Relaxed structures: R-3m Pt2Te3(0001) on Pbcn W2C(101)

6 cells of Pt2Te3(0001) on 2 of W2C(101), with [10-10] along [10-1]; the film is strained by +0.8% and +0.7% in the plane and −0.9% along its normal. The learned potential PET-MAD placed the film on the substrate, for up to three pairs of terminations. DFT then relaxed up to 6 Å on each side of the interface, with the rest of the substrate held and the rest of the film rigid, and the same atoms of each slab alone.

The interface (28 C, 24 Pt, 36 Te and 56 W atoms), relaxed in r2SCAN+rVV10:
144
Lattice="0 7.0081 0 -12.126 0 0 0 0 40.96" pbc="T T F"
C -9.976 1.391 6.526
C -3.913 1.391 6.526
W -11.318 2.894 6.74
W -5.255 2.894 6.74
C -11.453 4.933 6.677
C -5.389 4.933 6.677
W -11.368 6.919 7.078
W -5.305 6.919 7.078
W -8.529 0.171 7.232
W -2.466 0.171 7.232
W -9.796 4.923 8.136
W -3.732 4.923 8.136
C -8.334 3.446 8.335
C -2.271 3.446 8.335
W -6.819 4.829 8.265
W -0.755 4.829 8.265
C -6.81 6.939 8.466
C -0.747 6.939 8.466
W -6.808 2.058 8.648
W -0.745 2.058 8.648
W -9.818 2.037 8.68
W -3.755 2.037 8.68
W -11.357 6.781 9.944
W -8.329 6.783 9.896
W -5.294 6.781 9.944
W -2.266 6.783 9.896
C -11.379 1.851 10.175
C -5.316 1.851 10.175
C -9.837 5.332 10.185
C -3.774 5.332 10.185
W -11.393 3.931 10.449
W -5.33 3.931 10.449
W -8.351 3.883 10.515
W -2.288 3.883 10.515
W -9.839 1.732 11.634
W -3.776 1.732 11.634
W -6.808 1.69 11.682
W -0.745 1.69 11.682
C -8.36 0.271 11.941
C -2.297 0.271 11.941
C -6.797 3.775 11.941
C -0.734 3.775 11.941
W -9.839 5.818 12.247
W -3.776 5.818 12.247
W -6.808 5.861 12.2
W -0.745 5.861 12.2
W -8.355 3.633 13.341
W -11.388 3.591 13.422
W -5.303 3.585 13.404
W -2.27 3.627 13.398
C -9.839 2.161 13.666
C -3.753 2.162 13.681
C -11.406 5.688 13.696
C -5.305 5.683 13.691
W -8.346 0.716 14.013
W -2.235 0.729 14.025
W -11.393 0.769 13.995
W -5.31 0.767 13.973
W -6.788 5.54 15.15
W -9.848 5.567 15.132
W -3.754 5.572 15.14
W -0.722 5.518 15.221
C -8.334 4.133 15.361
C -6.822 0.604 15.472
C -2.263 4.087 15.456
C -0.744 0.597 15.55
W -6.782 2.704 15.643
W -3.768 2.613 15.728
W -9.825 2.661 15.706
W -0.64 2.712 15.739
W -5.229 0.457 16.823
W -11.255 0.441 16.889
W -8.403 0.42 16.875
W -2.406 0.461 16.861
C -5.444 2.532 17.188
C -11.286 2.46 17.334
W -11.37 4.496 17.295
W -5.386 4.616 17.254
C -9.853 5.95 17.301
C -3.771 5.968 17.315
W -8.359 4.556 17.388
W -2.451 4.395 17.464
W -9.399 2.295 18.358
W -3.962 2.46 18.508
Te -6.981 0.905 19.414
Te -2.38 0.682 19.609
Te -0.794 4.297 19.672
Te -11.075 0.777 19.835
Te -5.01 4.704 19.947
Te -8.885 4.543 20.055
Pt -5.005 2.312 21.062
Pt -0.799 2.078 21.221
Pt -2.862 5.652 21.22
Pt -8.951 2.178 21.275
Pt -10.967 5.625 21.334
Pt -6.962 5.759 21.361
Te -4.905 0.052 22.491
Te -2.884 3.28 22.476
Te -11.054 3.324 22.698
Te -6.959 3.355 22.699
Te -0.881 6.76 22.658
Te -8.939 6.947 22.711
Te -11.004 1.057 25.186
Te -6.962 1.057 25.186
Te -2.92 1.057 25.186
Te -8.983 4.561 25.186
Te -4.941 4.561 25.186
Te -0.899 4.561 25.186
Pt -8.983 2.226 26.372
Pt -4.941 2.226 26.372
Pt -0.899 2.226 26.372
Pt -11.004 5.73 26.372
Pt -6.962 5.73 26.372
Pt -2.92 5.73 26.372
Pt -11.004 3.395 27.831
Pt -6.962 3.395 27.831
Pt -2.92 3.395 27.831
Pt -8.983 6.899 27.831
Pt -4.941 6.899 27.831
Pt -0.899 6.899 27.831
Te -11.004 1.06 29.017
Te -6.962 1.06 29.017
Te -2.92 1.06 29.017
Te -8.983 4.564 29.017
Te -4.941 4.564 29.017
Te -0.899 4.564 29.017
Te -8.995 2.226 31.699
Te -4.952 2.226 31.699
Te -0.91 2.226 31.699
Te -11.016 5.73 31.699
Te -6.973 5.73 31.699
Te -2.932 5.73 31.699
Pt -11.014 3.393 33.059
Pt -6.972 3.393 33.059
Pt -2.93 3.393 33.059
Pt -8.993 6.897 33.059
Pt -4.951 6.897 33.059
Pt -0.909 6.897 33.059
Te -11.015 1.058 34.437
Te -6.973 1.058 34.437
Te -2.931 1.058 34.437
Te -8.994 4.563 34.437
Te -4.952 4.563 34.437
Te -0.91 4.563 34.437

The strained slab of R-3m Pt2Te3(0001) alone (24 Pt and 36 Te atoms), relaxed in r2SCAN+rVV10:
60
Lattice="0 7.0081 0 -12.126 0 0 0 0 28" pbc="T T F"
Te -11.033 0.943 6.694
Te -6.991 0.943 6.694
Te -2.949 0.943 6.694
Te -9.012 4.447 6.694
Te -4.97 4.447 6.694
Te -0.928 4.447 6.694
Pt -9.012 2.114 8.064
Pt -4.97 2.114 8.064
Pt -0.928 2.114 8.064
Pt -11.033 5.618 8.064
Pt -6.991 5.618 8.064
Pt -2.949 5.618 8.064
Te -11.033 3.282 9.415
Te -6.991 3.282 9.415
Te -2.949 3.282 9.415
Te -9.012 6.786 9.415
Te -4.97 6.786 9.415
Te -0.928 6.786 9.415
Te -11.028 0.981 12.085
Te -6.986 0.981 12.085
Te -2.944 0.981 12.085
Te -9.007 4.485 12.085
Te -4.965 4.485 12.085
Te -0.923 4.485 12.085
Pt -9.007 2.149 13.27
Pt -4.965 2.149 13.27
Pt -0.923 2.149 13.27
Pt -11.028 5.654 13.27
Pt -6.986 5.654 13.27
Pt -2.944 5.654 13.27
Pt -11.028 3.318 14.73
Pt -6.986 3.318 14.73
Pt -2.944 3.318 14.73
Pt -9.007 6.822 14.73
Pt -4.965 6.822 14.73
Pt -0.923 6.822 14.73
Te -11.028 0.983 15.916
Te -6.986 0.983 15.916
Te -2.944 0.983 15.916
Te -9.007 4.487 15.916
Te -4.965 4.487 15.916
Te -0.923 4.487 15.916
Te -9.019 2.149 18.598
Te -4.977 2.149 18.598
Te -0.935 2.149 18.598
Te -11.04 5.653 18.598
Te -6.998 5.653 18.598
Te -2.956 5.653 18.598
Pt -11.039 3.316 19.958
Pt -6.997 3.316 19.958
Pt -2.954 3.316 19.958
Pt -9.018 6.82 19.958
Pt -4.976 6.82 19.958
Pt -0.934 6.82 19.958
Te -11.039 0.982 21.336
Te -6.997 0.982 21.336
Te -2.955 0.982 21.336
Te -9.018 4.486 21.336
Te -4.976 4.486 21.336
Te -0.934 4.486 21.336

The interface (28 C, 24 Pt, 36 Te and 56 W atoms), relaxed in r2SCAN+rVV10:
144
Lattice="0 7.0081 0 -12.126 0 0 0 0 40.96" pbc="T T F"
C -9.973 1.504 6.57
C -3.91 1.504 6.57
W -8.326 2.775 6.717
W -2.263 2.775 6.717
W -11.466 2.984 6.797
W -5.403 2.984 6.797
C -11.417 5.002 6.792
C -5.354 5.002 6.792
W -11.27 6.998 7.228
W -5.207 6.998 7.228
W -8.492 0.186 7.345
W -2.429 0.186 7.345
W -9.813 4.924 8.214
W -3.751 4.924 8.214
W -6.813 4.869 8.355
W -0.75 4.869 8.355
C -8.355 3.426 8.61
C -2.292 3.426 8.61
C -6.799 6.933 8.59
C -0.736 6.933 8.59
W -6.773 2.012 8.844
W -0.71 2.012 8.844
W -9.878 1.967 8.89
W -3.815 1.967 8.89
W -8.348 6.793 10.045
W -2.285 6.793 10.045
W -11.366 6.766 10.083
W -5.303 6.766 10.083
C -9.831 5.332 10.31
C -3.768 5.332 10.31
C -11.383 1.848 10.375
C -5.32 1.848 10.375
W -11.38 3.945 10.6
W -8.341 3.887 10.648
W -5.317 3.945 10.6
W -2.277 3.887 10.648
W -9.839 1.732 11.787
W -6.808 1.69 11.834
W -3.776 1.732 11.787
W -0.745 1.69 11.834
C -8.36 0.271 12.094
C -2.297 0.271 12.094
C -6.797 3.775 12.094
C -0.734 3.775 12.094
W -9.839 5.818 12.4
W -3.776 5.818 12.4
W -6.808 5.861 12.353
W -0.745 5.861 12.353
W -8.356 3.647 13.533
W -2.289 3.637 13.54
W -11.38 3.584 13.556
W -5.322 3.573 13.562
C -11.389 5.68 13.833
C -5.315 5.678 13.822
C -9.836 2.178 13.879
C -3.752 2.176 13.904
W -8.319 0.737 14.142
W -11.396 0.758 14.099
W -5.316 0.764 14.088
W -2.261 0.71 14.164
W -9.844 5.549 15.281
W -6.794 5.511 15.281
W -3.779 5.559 15.264
W -0.704 5.507 15.358
C -6.779 0.579 15.6
C -8.334 4.101 15.586
C -2.261 4.102 15.567
C -0.712 0.563 15.653
W -0.712 2.65 15.843
W -6.777 2.668 15.827
W -9.785 2.601 15.943
W -3.684 2.582 15.979
W -8.484 0.393 16.832
W -2.351 0.363 16.963
W -5.204 0.487 16.952
W -11.282 0.486 17.07
C -5.35 2.47 17.348
C -11.381 2.471 17.386
W -11.401 4.455 17.39
W -5.339 4.492 17.423
C -3.818 5.955 17.44
W -2.317 4.587 17.524
W -8.332 4.717 17.52
C -9.931 5.955 17.488
Te -6.9 6.762 19.017
Te -2.721 0.607 19.816
Te -0.714 4.013 19.768
Te -10.905 0.515 19.904
Te -4.81 3.965 20.044
Te -8.778 3.892 20.063
Pt -0.736 1.728 21.236
Pt -2.743 5.248 21.187
Pt -8.87 1.582 21.289
Pt -4.73 1.648 21.267
Pt -10.852 5.188 21.271
Pt -6.805 5.069 21.424
Te -6.803 2.554 22.634
Te -8.805 6.332 22.645
Te -4.789 6.377 22.587
Te -0.756 6.404 22.585
Te -10.931 2.903 22.721
Te -2.65 2.962 22.678
Te -10.842 0.55 25.19
Te -6.8 0.55 25.19
Te -2.758 0.55 25.19
Te -8.821 4.054 25.19
Te -4.779 4.054 25.19
Te -0.737 4.054 25.19
Pt -8.821 1.719 26.375
Pt -4.779 1.719 26.375
Pt -0.737 1.719 26.375
Pt -10.842 5.223 26.375
Pt -6.8 5.223 26.375
Pt -2.758 5.223 26.375
Pt -10.842 2.888 27.835
Pt -6.8 2.888 27.835
Pt -2.758 2.888 27.835
Pt -8.821 6.392 27.835
Pt -4.779 6.392 27.835
Pt -0.737 6.392 27.835
Te -10.842 0.553 29.021
Te -6.8 0.553 29.021
Te -2.758 0.553 29.021
Te -8.821 4.057 29.021
Te -4.779 4.057 29.021
Te -0.737 4.057 29.021
Te -8.832 1.718 31.703
Te -4.791 1.718 31.703
Te -0.749 1.718 31.703
Te -10.854 5.222 31.703
Te -6.812 5.222 31.703
Te -2.77 5.222 31.703
Pt -10.852 2.886 33.062
Pt -6.81 2.886 33.062
Pt -2.768 2.886 33.062
Pt -8.831 6.39 33.062
Pt -4.789 6.39 33.062
Pt -0.747 6.39 33.062
Te -10.853 0.551 34.44
Te -6.811 0.551 34.44
Te -2.769 0.551 34.44
Te -8.832 4.055 34.44
Te -4.79 4.055 34.44
Te -0.748 4.055 34.44

The interface (28 C, 24 Pt, 36 Te and 56 W atoms), relaxed in r2SCAN+rVV10:
144
Lattice="0 7.0081 0 -12.126 0 0 0 0 43.2" pbc="T T F"
W -9.562 5.11 7.426
W -3.498 5.11 7.426
C -9.894 1.536 8.218
C -3.831 1.536 8.218
W -8.386 2.931 8.23
W -2.323 2.931 8.23
W -11.444 2.938 8.329
W -5.381 2.938 8.329
C -11.403 5.04 8.264
C -5.34 5.04 8.264
W -11.252 0.052 8.825
W -8.504 0.082 8.808
W -5.189 0.052 8.825
W -2.441 0.082 8.808
W -9.836 4.843 9.917
W -6.738 4.824 9.853
W -3.773 4.843 9.917
W -0.675 4.824 9.853
C -6.834 6.902 10.128
C -0.771 6.902 10.128
C -8.308 3.395 10.196
C -2.245 3.395 10.196
W -6.752 1.988 10.409
W -0.689 1.988 10.409
W -9.843 1.952 10.498
W -3.78 1.952 10.498
W -11.386 6.759 11.645
W -8.347 6.801 11.611
W -5.323 6.759 11.645
W -2.284 6.801 11.611
C -11.384 1.841 11.947
C -5.32 1.841 11.947
C -9.828 5.354 11.963
C -3.765 5.354 11.963
W -11.38 3.939 12.193
W -8.333 3.882 12.236
W -5.317 3.939 12.193
W -2.27 3.882 12.236
W -9.839 1.732 13.374
W -6.808 1.69 13.421
W -3.776 1.732 13.374
W -0.745 1.69 13.421
C -8.36 0.271 13.681
C -2.297 0.271 13.681
C -6.797 3.775 13.681
C -0.734 3.775 13.681
W -9.851 5.825 13.995
W -3.791 5.812 14.003
W -6.813 5.861 13.966
W -0.751 5.856 13.959
W -8.361 3.631 15.116
W -2.331 3.65 15.094
W -11.4 3.59 15.173
W -5.344 3.582 15.173
C -9.829 2.17 15.448
C -3.791 2.173 15.463
C -11.379 5.665 15.454
C -5.325 5.676 15.47
W -11.381 0.75 15.692
W -8.306 0.719 15.731
W -2.265 0.734 15.728
W -5.346 0.77 15.712
W -9.746 5.516 16.881
W -3.761 5.514 16.926
W -0.805 5.493 16.89
W -6.789 5.467 16.959
C -6.831 0.56 17.236
C -0.766 0.574 17.187
C -2.281 4.084 17.247
W -0.752 2.696 17.342
C -8.313 4.071 17.258
W -6.768 2.696 17.406
W -9.75 2.583 17.482
W -3.698 2.603 17.492
W -8.494 0.421 18.534
W -2.408 0.418 18.495
W -11.388 0.549 18.565
W -5.308 0.553 18.613
W -11.287 4.566 18.77
C -11.417 2.552 18.859
C -5.322 2.57 18.927
C -9.915 6.077 18.949
C -3.798 6.103 19.008
W -5.202 4.569 19.061
Te -1.006 0.642 20.903
Te -3.125 4.192 21.112
Te -9.029 0.846 21.233
Te -7.123 4.292 21.165
Te -5.17 0.781 21.317
Te -11.104 4.313 21.41
Pt -3.115 1.96 22.546
Pt -1.072 5.45 22.519
Pt -11.136 1.966 22.579
Pt -7.091 2.009 22.639
Pt -5.1 5.442 22.558
Pt -9.107 5.53 22.63
Te -1.09 3.085 23.892
Te -3.063 6.63 23.88
Te -9.067 3.174 24.036
Te -5.101 3.172 24
Te -11.189 6.679 23.952
Te -7.083 6.654 23.988
Te -9.122 0.819 26.52
Te -5.08 0.819 26.52
Te -1.038 0.819 26.52
Te -11.143 4.323 26.52
Te -7.101 4.323 26.52
Te -3.059 4.323 26.52
Pt -11.143 1.988 27.705
Pt -7.101 1.988 27.705
Pt -3.059 1.988 27.705
Pt -9.122 5.492 27.705
Pt -5.08 5.492 27.705
Pt -1.038 5.492 27.705
Pt -9.122 3.157 29.165
Pt -5.08 3.157 29.165
Pt -1.038 3.157 29.165
Pt -11.143 6.661 29.165
Pt -7.101 6.661 29.165
Pt -3.059 6.661 29.165
Te -9.122 0.822 30.351
Te -5.08 0.822 30.351
Te -1.038 0.822 30.351
Te -11.143 4.326 30.351
Te -7.101 4.326 30.351
Te -3.059 4.326 30.351
Te -11.155 1.987 33.033
Te -7.112 1.987 33.033
Te -3.071 1.987 33.033
Te -9.133 5.492 33.033
Te -5.091 5.492 33.033
Te -1.05 5.492 33.033
Pt -9.132 3.155 34.392
Pt -5.09 3.155 34.392
Pt -1.048 3.155 34.392
Pt -11.153 6.659 34.392
Pt -7.111 6.659 34.392
Pt -3.069 6.659 34.392
Te -9.133 0.82 35.77
Te -5.091 0.82 35.77
Te -1.049 0.82 35.77
Te -11.154 4.324 35.77
Te -7.112 4.324 35.77
Te -3.07 4.324 35.77
